Relaxed structures: Fm-3m VN(100) on Fm-3m Al(100)

1 cell of VN(100) on 1 of Al(100), with [01-1] along [011]; the film is strained by −3.0% and −3.0% in the plane and +1.9% along its normal. The learned potential PET-MAD placed the film on the substrate, for up to three pairs of terminations. DFT then relaxed up to 6 Å on each side of the interface, with the rest of the substrate held and the rest of the film rigid, and the same atoms of each slab alone.

The interface (6 Al, 6 N and 6 V atoms), relaxed in r2SCAN+rVV10:
18
Lattice="2.8127 0 0 0 2.8127 0 0 0 35.84" pbc="T T F"
Al 1.404 1.403 6.626
Al 2.81 2.811 8.656
Al 1.406 1.406 10.669
Al 0.003 2.812 12.689
Al 1.411 1.406 14.636
Al 0.008 2.811 16.552
N 0.022 2.807 18.533
V 1.43 1.4 18.843
V 0.018 2.811 20.663
N 1.424 1.405 20.824
N 0.02 2.81 22.837
V 1.424 1.404 23.032
N 1.424 1.403 24.988
V 0.018 2.809 24.988
N 0.018 2.805 27.041
V 1.422 1.398 27.206
V 0.018 2.81 29.008
N 1.427 1.405 29.288

The slab of Fm-3m Al(100) alone (6 Al atoms), relaxed in r2SCAN+rVV10:
6
Lattice="2.8127 0 0 0 2.8127 0 0 0 24" pbc="T T F"
Al 1.404 1.403 6.947
Al 2.81 2.811 8.977
Al 1.406 1.406 10.991
Al 0 0 13.021
Al 1.407 1.406 14.931
Al 0 0 16.878

The strained slab of Fm-3m VN(100) alone (6 N and 6 V atoms), relaxed in r2SCAN+rVV10:
12
Lattice="2.8127 0 0 0 2.8127 0 0 0 24" pbc="T T F"
N 0.198 2.795 6.596
V 1.601 1.388 6.896
V 0.215 2.796 8.702
N 1.621 1.389 8.856
N 0.214 2.796 10.887
V 1.623 1.389 11.087
N 1.634 1.388 13.036
V 0.228 2.795 13.036
N 0.228 2.79 15.089
V 1.633 1.383 15.255
V 0.228 2.795 17.057
N 1.637 1.391 17.337
